Relaxed surfaces of La3IrO7 (Cmcm)

Miller indices refer to the conventional cell with roughly a = 11.2 Å, b = 7.4 Å, c = 7.6 Å. A slab's termination, or an adsorbate's site, needn't be the most stable one. Unless it was free, the lattice is the bulk crystal's, which may come from another functional.

A (101) slab with H added as an adsorbate (1 H, 12 Ir, 36 La and 84 O atoms, net moment 2.2 μB), relaxed in RPBE with the first 86 atoms held:
133
Lattice="15.3426 0 0 -7.6666 13.6835 0 0 0 25.2164" pbc="T T F"
O 0.353 3.77 6.793
O 8.015 3.772 6.815
O 5.062 8.258 7.168
O 6.15 1.542 7.277
O 13.838 1.553 7.26
O 10.425 7.827 7.51
O 2.196 8.16 7.481
O -2.134 8.468 7.459
O 7.78 11.667 7.477
O 3.645 4.728 7.564
O 11.34 4.701 7.566
O 0.098 11.566 7.609
O 1.313 1.222 7.67
O 8.981 1.221 7.676
La 1.561 5.561 8.009
La 9.266 5.571 8.026
Ir -0.017 2.522 8.131
Ir 7.633 2.534 8.148
La 0.03 9.255 8.147
La -5.53 12.559 8.132
La 2.07 12.691 8.107
La 4.053 2.522 8.187
La 11.772 2.54 8.175
Ir -3.897 9.224 8.235
Ir 3.709 9.152 8.194
La 7.405 9.432 8.2
La 5.306 6.118 8.4
La -2.389 6.223 8.379
La -1.514 13.048 8.42
La 6.2 13.053 8.418
O 5.303 10.531 8.733
O -2.923 10.874 8.721
O -1.513 3.773 8.798
O 6.126 3.786 8.796
O 7.478 6.996 8.789
O -5.549 10.215 8.82
O 11.67 0.096 8.875
O 3.974 0.168 8.886
O -0.167 6.876 8.95
O 2.442 10.376 9.045
O 1.279 3.525 9.287
O 8.937 3.546 9.323
O -0.635 1.364 9.762
O 7.036 1.364 9.762
O -3.193 8.206 9.762
O 4.478 8.206 9.762
O 2.443 6.112 10.333
O 10.114 6.112 10.333
O -6.275 12.951 10.33
O 1.396 12.951 10.33
O 4.033 2.583 10.599
O 11.705 2.583 10.599
O -0.187 9.426 10.6
O 7.484 9.426 10.6
O -2.442 5.791 10.793
O 5.23 5.791 10.793
O -1.39 12.636 10.795
O 6.281 12.636 10.795
La -1.497 3.435 11.183
La 6.174 3.435 11.183
La -2.329 10.276 11.183
La 5.342 10.276 11.183
Ir 0.002 0.269 11.358
La 3.838 0.269 11.358
Ir 7.674 0.269 11.358
La 11.509 0.269 11.358
Ir -3.831 7.111 11.358
La 0.005 7.111 11.358
Ir 3.84 7.111 11.358
La 7.676 7.111 11.358
La 2.339 3.945 11.534
La 10.01 3.945 11.534
La 1.507 10.786 11.533
La 9.178 10.786 11.533
O 1.4 1.585 11.922
O 9.071 1.585 11.922
O 2.451 8.431 11.923
O 10.122 8.431 11.923
O 0.197 4.795 12.117
O 7.868 4.795 12.117
O -4.024 11.638 12.118
O 3.647 11.638 12.118
O 6.284 1.271 12.387
O 13.956 1.271 12.387
O -2.434 8.11 12.384
O 5.238 8.11 12.384
O 3.19 6.001 12.932
O 10.837 5.986 12.891
O -6.946 12.789 12.871
O 0.653 12.832 12.94
O 4.921 3.738 13.313
O -1.343 10.7 13.42
O 13.068 3.925 13.625
O 6.016 10.982 13.634
O 3.697 0.526 13.844
O 0.195 7.31 13.843
O 8.6 10.131 13.838
O 11.36 0.381 13.881
O 7.801 7.2 13.939
O 1.541 10.432 13.934
O 2.239 3.69 13.97
O 10.215 3.665 13.982
La 1.42 1.058 14.331
La 9.128 1.128 14.282
La 2.426 8.013 14.293
La 10.042 8.14 14.291
La 0.08 4.856 14.514
Ir 11.722 5.129 14.487
La 3.618 11.626 14.504
Ir 7.729 11.808 14.511
La -3.613 11.861 14.542
La 13.215 1.694 14.601
La 5.484 1.907 14.576
Ir 3.725 4.838 14.639
La 8.248 4.871 14.569
La 6.256 8.912 14.611
Ir 0.017 11.691 14.58
La -1.566 8.628 14.694
O -1.38 12.977 15.021
O 7.607 2.674 15.083
O -3.659 9.574 15.072
O 6.814 13.378 15.081
O -0.139 2.628 15.2
O 4.084 9.391 15.176
O -2.227 6.07 15.321
O -5.866 12.465 15.278
O 10.204 6.041 15.448
O 2.326 5.854 15.494
O 1.467 12.668 15.465
O 4.972 4.465 15.826
O -0.393 10.442 15.903
O 7.219 10.706 16.183
H 7.941 10.859 16.814

A (101) slab with H added as an adsorbate (1 H, 12 Ir, 36 La and 84 O atoms, net moment 0.3 μB), relaxed in RPBE with the first 86 atoms held:
133
Lattice="15.3426 0 0 -7.6666 13.6835 0 0 0 25.2164" pbc="T T F"
O 0.353 3.77 6.793
O 8.015 3.772 6.815
O 5.062 8.258 7.168
O 6.15 1.542 7.277
O 13.838 1.553 7.26
O 10.425 7.827 7.51
O 2.196 8.16 7.481
O -2.134 8.468 7.459
O 7.78 11.667 7.477
O 3.645 4.728 7.564
O 11.34 4.701 7.566
O 0.098 11.566 7.609
O 1.313 1.222 7.67
O 8.981 1.221 7.676
La 1.561 5.561 8.009
La 9.266 5.571 8.026
Ir -0.017 2.522 8.131
Ir 7.633 2.534 8.148
La 0.03 9.255 8.147
La -5.53 12.559 8.132
La 2.07 12.691 8.107
La 4.053 2.522 8.187
La 11.772 2.54 8.175
Ir -3.897 9.224 8.235
Ir 3.709 9.152 8.194
La 7.405 9.432 8.2
La 5.306 6.118 8.4
La -2.389 6.223 8.379
La -1.514 13.048 8.42
La 6.2 13.053 8.418
O 5.303 10.531 8.733
O -2.923 10.874 8.721
O -1.513 3.773 8.798
O 6.126 3.786 8.796
O 7.478 6.996 8.789
O -5.549 10.215 8.82
O 11.67 0.096 8.875
O 3.974 0.168 8.886
O -0.167 6.876 8.95
O 2.442 10.376 9.045
O 1.279 3.525 9.287
O 8.937 3.546 9.323
O -0.635 1.364 9.762
O 7.036 1.364 9.762
O -3.193 8.206 9.762
O 4.478 8.206 9.762
O 2.443 6.112 10.333
O 10.114 6.112 10.333
O -6.275 12.951 10.33
O 1.396 12.951 10.33
O 4.033 2.583 10.599
O 11.705 2.583 10.599
O -0.187 9.426 10.6
O 7.484 9.426 10.6
O -2.442 5.791 10.793
O 5.23 5.791 10.793
O -1.39 12.636 10.795
O 6.281 12.636 10.795
La -1.497 3.435 11.183
La 6.174 3.435 11.183
La -2.329 10.276 11.183
La 5.342 10.276 11.183
Ir 0.002 0.269 11.358
La 3.838 0.269 11.358
Ir 7.674 0.269 11.358
La 11.509 0.269 11.358
Ir -3.831 7.111 11.358
La 0.005 7.111 11.358
Ir 3.84 7.111 11.358
La 7.676 7.111 11.358
La 2.339 3.945 11.534
La 10.01 3.945 11.534
La 1.507 10.786 11.533
La 9.178 10.786 11.533
O 1.4 1.585 11.922
O 9.071 1.585 11.922
O 2.451 8.431 11.923
O 10.122 8.431 11.923
O 0.197 4.795 12.117
O 7.868 4.795 12.117
O -4.024 11.638 12.118
O 3.647 11.638 12.118
O 6.284 1.271 12.387
O 13.956 1.271 12.387
O -2.434 8.11 12.384
O 5.238 8.11 12.384
O 3.179 5.971 12.943
O 10.839 5.983 12.89
O -6.994 12.772 12.873
O 0.628 12.84 12.941
O 5.104 3.808 13.422
O -1.407 10.717 13.425
O 13.083 3.924 13.626
O 6.065 11.018 13.622
O 3.679 0.509 13.831
O 0.215 7.308 13.84
O 8.627 10.115 13.819
O 11.374 0.396 13.868
O 7.799 7.196 13.937
O 1.555 10.426 13.935
O 10.202 3.658 13.984
O 2.332 3.775 13.996
La 1.401 1.045 14.323
La 9.165 1.15 14.296
La 2.432 8.092 14.262
La 10.035 8.138 14.299
La 0.023 4.863 14.483
Ir 3.922 4.855 14.511
Ir 11.708 5.123 14.494
La 3.608 11.662 14.519
La -3.549 11.817 14.518
La 5.574 1.661 14.612
La 13.236 1.682 14.609
La 8.219 4.871 14.571
La 6.272 8.923 14.631
Ir 0.027 11.706 14.563
Ir 7.723 11.765 14.59
La -1.563 8.63 14.681
O -1.412 13.054 15.018
O 7.587 2.666 15.122
O -3.643 9.558 15.083
O 6.837 13.417 15.09
O -0.103 2.656 15.175
O 4.088 9.42 15.168
O -2.229 6.081 15.307
O -5.912 12.452 15.263
O 10.184 6.024 15.447
O 1.51 12.71 15.439
O 2.352 5.95 15.659
O -0.409 10.493 15.892
O 4.905 5.108 15.955
O 7.222 10.72 16.043
H 2.656 5.885 16.578

A (101) slab (12 Ir, 36 La and 84 O atoms, net moment 1.5 μB), relaxed in RPBE with the first 86 atoms held:
132
Lattice="15.3426 0 0 -7.6666 13.6835 0 0 0 25.2164" pbc="T T F"
O 0.353 3.77 6.793
O 8.015 3.772 6.815
O 5.062 8.258 7.168
O 6.15 1.542 7.277
O 13.838 1.553 7.26
O 10.425 7.827 7.51
O 2.196 8.16 7.481
O -2.134 8.468 7.459
O 7.78 11.667 7.477
O 3.645 4.728 7.564
O 11.34 4.701 7.566
O 0.098 11.566 7.609
O 1.313 1.222 7.67
O 8.981 1.221 7.676
La 1.561 5.561 8.009
La 9.266 5.571 8.026
Ir -0.017 2.522 8.131
Ir 7.633 2.534 8.148
La 0.03 9.255 8.147
La -5.53 12.559 8.132
La 2.07 12.691 8.107
La 4.053 2.522 8.187
La 11.772 2.54 8.175
Ir -3.897 9.224 8.235
Ir 3.709 9.152 8.194
La 7.405 9.432 8.2
La 5.306 6.118 8.4
La -2.389 6.223 8.379
La -1.514 13.048 8.42
La 6.2 13.053 8.418
O 5.303 10.531 8.733
O -2.923 10.874 8.721
O -1.513 3.773 8.798
O 6.126 3.786 8.796
O 7.478 6.996 8.789
O -5.549 10.215 8.82
O 11.67 0.096 8.875
O 3.974 0.168 8.886
O -0.167 6.876 8.95
O 2.442 10.376 9.045
O 1.279 3.525 9.287
O 8.937 3.546 9.323
O -0.635 1.364 9.762
O 7.036 1.364 9.762
O -3.193 8.206 9.762
O 4.478 8.206 9.762
O 2.443 6.112 10.333
O 10.114 6.112 10.333
O -6.275 12.951 10.33
O 1.396 12.951 10.33
O 4.033 2.583 10.599
O 11.705 2.583 10.599
O -0.187 9.426 10.6
O 7.484 9.426 10.6
O -2.442 5.791 10.793
O 5.23 5.791 10.793
O -1.39 12.636 10.795
O 6.281 12.636 10.795
La -1.497 3.435 11.183
La 6.174 3.435 11.183
La -2.329 10.276 11.183
La 5.342 10.276 11.183
Ir 0.002 0.269 11.358
La 3.838 0.269 11.358
Ir 7.674 0.269 11.358
La 11.509 0.269 11.358
Ir -3.831 7.111 11.358
La 0.005 7.111 11.358
Ir 3.84 7.111 11.358
La 7.676 7.111 11.358
La 2.339 3.945 11.534
La 10.01 3.945 11.534
La 1.507 10.786 11.533
La 9.178 10.786 11.533
O 1.4 1.585 11.922
O 9.071 1.585 11.922
O 2.451 8.431 11.923
O 10.122 8.431 11.923
O 0.197 4.795 12.117
O 7.868 4.795 12.117
O -4.024 11.638 12.118
O 3.647 11.638 12.118
O 6.284 1.271 12.387
O 13.956 1.271 12.387
O -2.434 8.11 12.384
O 5.238 8.11 12.384
O 3.187 5.998 12.927
O 10.835 5.993 12.892
O -6.999 12.77 12.873
O 0.651 12.831 12.937
O 4.917 3.734 13.308
O -1.369 10.715 13.426
O 13.052 3.92 13.637
O 6.05 11.027 13.628
O 0.204 7.315 13.838
O 8.61 10.111 13.809
O 11.355 0.384 13.879
O 3.683 0.506 13.854
O 1.533 10.431 13.934
O 2.247 3.695 13.969
O 10.207 3.668 13.979
O 7.797 7.194 13.953
La 1.394 1.053 14.323
La 9.123 1.135 14.284
La 2.436 8.019 14.289
La 10.031 8.158 14.3
La 0.089 4.862 14.515
Ir 11.718 5.127 14.475
La 3.598 11.639 14.51
La -3.551 11.85 14.524
La 13.225 1.664 14.617
La 5.477 1.899 14.575
Ir 3.732 4.846 14.634
La 8.239 4.875 14.571
La 6.268 8.929 14.628
Ir 0.017 11.697 14.579
Ir 7.719 11.765 14.588
La -1.564 8.618 14.693
O -1.378 13.003 15.016
O 7.596 2.675 15.078
O -3.646 9.576 15.064
O 6.839 13.414 15.095
O -0.132 2.641 15.183
O 4.087 9.411 15.163
O -2.226 6.087 15.294
O -5.912 12.444 15.258
O 10.216 6.036 15.444
O 2.335 5.861 15.491
O 1.473 12.675 15.462
O 4.998 4.501 15.807
O -0.403 10.458 15.902
O 7.225 10.718 16.042

A (101) slab with C added as an adsorbate (1 C, 12 Ir, 36 La and 84 O atoms, net moment 2.7 μB), relaxed in RPBE with the first 86 atoms held:
133
Lattice="15.3426 0 0 -7.6666 13.6835 0 0 0 25.2164" pbc="T T F"
O 0.353 3.77 6.793
O 8.015 3.772 6.815
O 5.062 8.258 7.168
O 6.15 1.542 7.277
O 13.838 1.553 7.26
O 10.425 7.827 7.51
O 2.196 8.16 7.481
O -2.134 8.468 7.459
O 7.78 11.667 7.477
O 3.645 4.728 7.564
O 11.34 4.701 7.566
O 0.098 11.566 7.609
O 1.313 1.222 7.67
O 8.981 1.221 7.676
La 1.561 5.561 8.009
La 9.266 5.571 8.026
Ir -0.017 2.522 8.131
Ir 7.633 2.534 8.148
La 0.03 9.255 8.147
La -5.53 12.559 8.132
La 2.07 12.691 8.107
La 4.053 2.522 8.187
La 11.772 2.54 8.175
Ir -3.897 9.224 8.235
Ir 3.709 9.152 8.194
La 7.405 9.432 8.2
La 5.306 6.118 8.4
La -2.389 6.223 8.379
La -1.514 13.048 8.42
La 6.2 13.053 8.418
O 5.303 10.531 8.733
O -2.923 10.874 8.721
O -1.513 3.773 8.798
O 6.126 3.786 8.796
O 7.478 6.996 8.789
O -5.549 10.215 8.82
O 11.67 0.096 8.875
O 3.974 0.168 8.886
O -0.167 6.876 8.95
O 2.442 10.376 9.045
O 1.279 3.525 9.287
O 8.937 3.546 9.323
O -0.635 1.364 9.762
O 7.036 1.364 9.762
O -3.193 8.206 9.762
O 4.478 8.206 9.762
O 2.443 6.112 10.333
O 10.114 6.112 10.333
O -6.275 12.951 10.33
O 1.396 12.951 10.33
O 4.033 2.583 10.599
O 11.705 2.583 10.599
O -0.187 9.426 10.6
O 7.484 9.426 10.6
O -2.442 5.791 10.793
O 5.23 5.791 10.793
O -1.39 12.636 10.795
O 6.281 12.636 10.795
La -1.497 3.435 11.183
La 6.174 3.435 11.183
La -2.329 10.276 11.183
La 5.342 10.276 11.183
Ir 0.002 0.269 11.358
La 3.838 0.269 11.358
Ir 7.674 0.269 11.358
La 11.509 0.269 11.358
Ir -3.831 7.111 11.358
La 0.005 7.111 11.358
Ir 3.84 7.111 11.358
La 7.676 7.111 11.358
La 2.339 3.945 11.534
La 10.01 3.945 11.534
La 1.507 10.786 11.533
La 9.178 10.786 11.533
O 1.4 1.585 11.922
O 9.071 1.585 11.922
O 2.451 8.431 11.923
O 10.122 8.431 11.923
O 0.197 4.795 12.117
O 7.868 4.795 12.117
O -4.024 11.638 12.118
O 3.647 11.638 12.118
O 6.284 1.271 12.387
O 13.956 1.271 12.387
O -2.434 8.11 12.384
O 5.238 8.11 12.384
O 10.987 5.986 12.828
O 3.167 5.984 12.876
O -7.009 12.852 12.927
O 0.675 12.856 12.931
O -1.155 10.628 13.356
O 6.43 10.67 13.399
O 5.187 3.811 13.608
O 3.656 0.441 13.84
O 11.367 0.398 13.837
O 13.086 3.93 13.751
O 7.916 7.3 13.779
O 0.225 7.213 13.909
O 1.59 10.444 13.922
O 9.184 10.472 13.916
O 10.231 3.444 13.954
O 2.34 3.713 13.98
La 1.462 1.191 14.292
La 9.189 1.208 14.303
La 10.216 7.85 14.322
La 2.385 8.127 14.313
La 0.2 4.8 14.486
La 7.782 4.885 14.545
Ir 3.978 5.08 14.468
La 3.655 11.712 14.527
La 5.578 1.537 14.607
La -4.148 11.664 14.557
Ir 0.05 11.656 14.558
Ir 7.683 11.695 14.574
La 13.17 1.739 14.654
La -1.629 8.516 14.742
La 6.172 8.627 14.694
Ir 11.543 4.729 14.914
O -1.302 12.937 15.005
O 6.336 12.967 15.013
O -2.799 6.465 15.137
O -3.652 9.532 15.121
O 4.08 9.49 15.114
O -0.114 2.582 15.219
O 7.511 2.609 15.159
O 5.508 6.01 15.175
O 9.858 5.74 15.392
O 1.508 12.646 15.432
O 2.685 5.994 15.523
O -6.203 12.685 15.459
O -0.317 10.407 15.883
O 7.306 10.455 15.912
C 11.878 3.82 16.312

A (101) slab with C added as an adsorbate (1 C, 12 Ir, 36 La and 84 O atoms, net moment 1.1 μB), relaxed in RPBE with the first 86 atoms held:
133
Lattice="15.3426 0 0 -7.6666 13.6835 0 0 0 25.2164" pbc="T T F"
O 0.353 3.77 6.793
O 8.015 3.772 6.815
O 5.062 8.258 7.168
O 6.15 1.542 7.277
O 13.838 1.553 7.26
O 10.425 7.827 7.51
O 2.196 8.16 7.481
O -2.134 8.468 7.459
O 7.78 11.667 7.477
O 3.645 4.728 7.564
O 11.34 4.701 7.566
O 0.098 11.566 7.609
O 1.313 1.222 7.67
O 8.981 1.221 7.676
La 1.561 5.561 8.009
La 9.266 5.571 8.026
Ir -0.017 2.522 8.131
Ir 7.633 2.534 8.148
La 0.03 9.255 8.147
La -5.53 12.559 8.132
La 2.07 12.691 8.107
La 4.053 2.522 8.187
La 11.772 2.54 8.175
Ir -3.897 9.224 8.235
Ir 3.709 9.152 8.194
La 7.405 9.432 8.2
La 5.306 6.118 8.4
La -2.389 6.223 8.379
La -1.514 13.048 8.42
La 6.2 13.053 8.418
O 5.303 10.531 8.733
O -2.923 10.874 8.721
O -1.513 3.773 8.798
O 6.126 3.786 8.796
O 7.478 6.996 8.789
O -5.549 10.215 8.82
O 11.67 0.096 8.875
O 3.974 0.168 8.886
O -0.167 6.876 8.95
O 2.442 10.376 9.045
O 1.279 3.525 9.287
O 8.937 3.546 9.323
O -0.635 1.364 9.762
O 7.036 1.364 9.762
O -3.193 8.206 9.762
O 4.478 8.206 9.762
O 2.443 6.112 10.333
O 10.114 6.112 10.333
O -6.275 12.951 10.33
O 1.396 12.951 10.33
O 4.033 2.583 10.599
O 11.705 2.583 10.599
O -0.187 9.426 10.6
O 7.484 9.426 10.6
O -2.442 5.791 10.793
O 5.23 5.791 10.793
O -1.39 12.636 10.795
O 6.281 12.636 10.795
La -1.497 3.435 11.183
La 6.174 3.435 11.183
La -2.329 10.276 11.183
La 5.342 10.276 11.183
Ir 0.002 0.269 11.358
La 3.838 0.269 11.358
Ir 7.674 0.269 11.358
La 11.509 0.269 11.358
Ir -3.831 7.111 11.358
La 0.005 7.111 11.358
Ir 3.84 7.111 11.358
La 7.676 7.111 11.358
La 2.339 3.945 11.534
La 10.01 3.945 11.534
La 1.507 10.786 11.533
La 9.178 10.786 11.533
O 1.4 1.585 11.922
O 9.071 1.585 11.922
O 2.451 8.431 11.923
O 10.122 8.431 11.923
O 0.197 4.795 12.117
O 7.868 4.795 12.117
O -4.024 11.638 12.118
O 3.647 11.638 12.118
O 6.284 1.271 12.387
O 13.956 1.271 12.387
O -2.434 8.11 12.384
O 5.238 8.11 12.384
O 10.836 5.99 12.89
O 3.29 6.097 12.867
O -7 12.789 12.883
O 0.639 12.838 12.944
O -1.366 10.698 13.427
O 4.913 3.628 13.596
O 13.025 3.889 13.639
O 6.1 10.955 13.6
O 3.695 0.441 13.831
O 0.224 7.305 13.837
O 8.703 10.161 13.827
O 11.352 0.36 13.869
O 2.187 3.512 13.942
O 7.832 7.212 13.885
O 1.535 10.427 13.927
O 10.213 3.642 13.974
La 1.445 1.144 14.315
La 9.159 1.144 14.287
La 2.456 7.88 14.316
La 10.042 8.153 14.298
La 0.151 4.797 14.544
Ir 11.72 5.108 14.453
La 3.585 11.594 14.51
La -3.582 11.801 14.516
La 13.213 1.633 14.627
La 5.559 1.675 14.644
La 8.245 4.875 14.592
Ir 0.027 11.675 14.576
Ir 7.722 11.755 14.594
La -1.541 8.596 14.695
La 6.26 8.876 14.653
Ir 3.695 4.561 14.881
O -1.403 12.966 15.035
O 7.616 2.667 15.125
O 4.074 9.36 15.146
O -3.627 9.547 15.082
O 6.737 13.311 15.097
O -0.182 2.585 15.25
O -2.247 6.088 15.271
O -5.961 12.459 15.29
O 10.221 6.017 15.431
O 2.209 5.696 15.538
O 1.478 12.667 15.456
C 5.033 5.328 15.806
O -0.384 10.445 15.903
O 7.23 10.667 16.026
O 5.99 5.818 16.337

A (101) slab (12 Ir, 36 La and 84 O atoms, net moment 1.7 μB), relaxed in RPBE with the first 86 atoms held:
132
Lattice="15.3426 0 0 -7.6666 13.6835 0 0 0 25.2164" pbc="T T F"
O 0.353 3.77 6.793
O 8.015 3.772 6.815
O 5.062 8.258 7.168
O 6.15 1.542 7.277
O 13.838 1.553 7.26
O 10.425 7.827 7.51
O 2.196 8.16 7.481
O -2.134 8.468 7.459
O 7.78 11.667 7.477
O 3.645 4.728 7.564
O 11.34 4.701 7.566
O 0.098 11.566 7.609
O 1.313 1.222 7.67
O 8.981 1.221 7.676
La 1.561 5.561 8.009
La 9.266 5.571 8.026
Ir -0.017 2.522 8.131
Ir 7.633 2.534 8.148
La 0.03 9.255 8.147
La -5.53 12.559 8.132
La 2.07 12.691 8.107
La 4.053 2.522 8.187
La 11.772 2.54 8.175
Ir -3.897 9.224 8.235
Ir 3.709 9.152 8.194
La 7.405 9.432 8.2
La 5.306 6.118 8.4
La -2.389 6.223 8.379
La -1.514 13.048 8.42
La 6.2 13.053 8.418
O 5.303 10.531 8.733
O -2.923 10.874 8.721
O -1.513 3.773 8.798
O 6.126 3.786 8.796
O 7.478 6.996 8.789
O -5.549 10.215 8.82
O 11.67 0.096 8.875
O 3.974 0.168 8.886
O -0.167 6.876 8.95
O 2.442 10.376 9.045
O 1.279 3.525 9.287
O 8.937 3.546 9.323
O -0.635 1.364 9.762
O 7.036 1.364 9.762
O -3.193 8.206 9.762
O 4.478 8.206 9.762
O 2.443 6.112 10.333
O 10.114 6.112 10.333
O -6.275 12.951 10.33
O 1.396 12.951 10.33
O 4.033 2.583 10.599
O 11.705 2.583 10.599
O -0.187 9.426 10.6
O 7.484 9.426 10.6
O -2.442 5.791 10.793
O 5.23 5.791 10.793
O -1.39 12.636 10.795
O 6.281 12.636 10.795
La -1.497 3.435 11.183
La 6.174 3.435 11.183
La -2.329 10.276 11.183
La 5.342 10.276 11.183
Ir 0.002 0.269 11.358
La 3.838 0.269 11.358
Ir 7.674 0.269 11.358
La 11.509 0.269 11.358
Ir -3.831 7.111 11.358
La 0.005 7.111 11.358
Ir 3.84 7.111 11.358
La 7.676 7.111 11.358
La 2.339 3.945 11.534
La 10.01 3.945 11.534
La 1.507 10.786 11.533
La 9.178 10.786 11.533
O 1.4 1.585 11.922
O 9.071 1.585 11.922
O 2.451 8.431 11.923
O 10.122 8.431 11.923
O 0.197 4.795 12.117
O 7.868 4.795 12.117
O -4.024 11.638 12.118
O 3.647 11.638 12.118
O 6.284 1.271 12.387
O 13.956 1.271 12.387
O -2.434 8.11 12.384
O 5.238 8.11 12.384
O 10.862 5.975 12.805
O 3.163 5.983 12.878
O -7.004 12.835 12.928
O 0.679 12.846 12.936
O -1.224 10.668 13.382
O 6.371 10.709 13.437
O 5.264 3.862 13.67
O 11.385 0.327 13.819
O 3.66 0.434 13.843
O 7.892 7.292 13.817
O 0.195 7.232 13.932
O 1.573 10.427 13.925
O 9.161 10.439 13.92
O 2.39 3.669 13.978
O -2.114 4.118 13.971
O 10.763 3.158 14.17
La 1.445 1.161 14.293
La 9.205 1.151 14.318
La 10.17 7.884 14.292
La 2.389 8.105 14.307
La 0.322 4.805 14.531
La 7.492 4.938 14.54
Ir 3.932 5.067 14.5
La -4.141 11.668 14.537
La 3.663 11.688 14.52
La 5.599 1.509 14.603
La 13.152 1.71 14.588
Ir 0.07 11.68 14.561
Ir 7.685 11.708 14.581
Ir 11.576 4.859 14.725
La -1.584 8.648 14.692
La 6.15 8.67 14.709
O -1.259 13.014 15.024
O 6.382 13.034 15.026
O 7.568 2.654 15.084
O -3.679 9.503 15.106
O -0.125 2.57 15.215
O 5.426 6.101 15.211
O -2.914 6.481 15.219
O 4.06 9.471 15.155
O 9.859 5.522 15.318
O 1.55 12.665 15.44
O 2.547 5.951 15.509
O -6.168 12.67 15.458
O -0.334 10.452 15.898
O 7.293 10.488 15.937
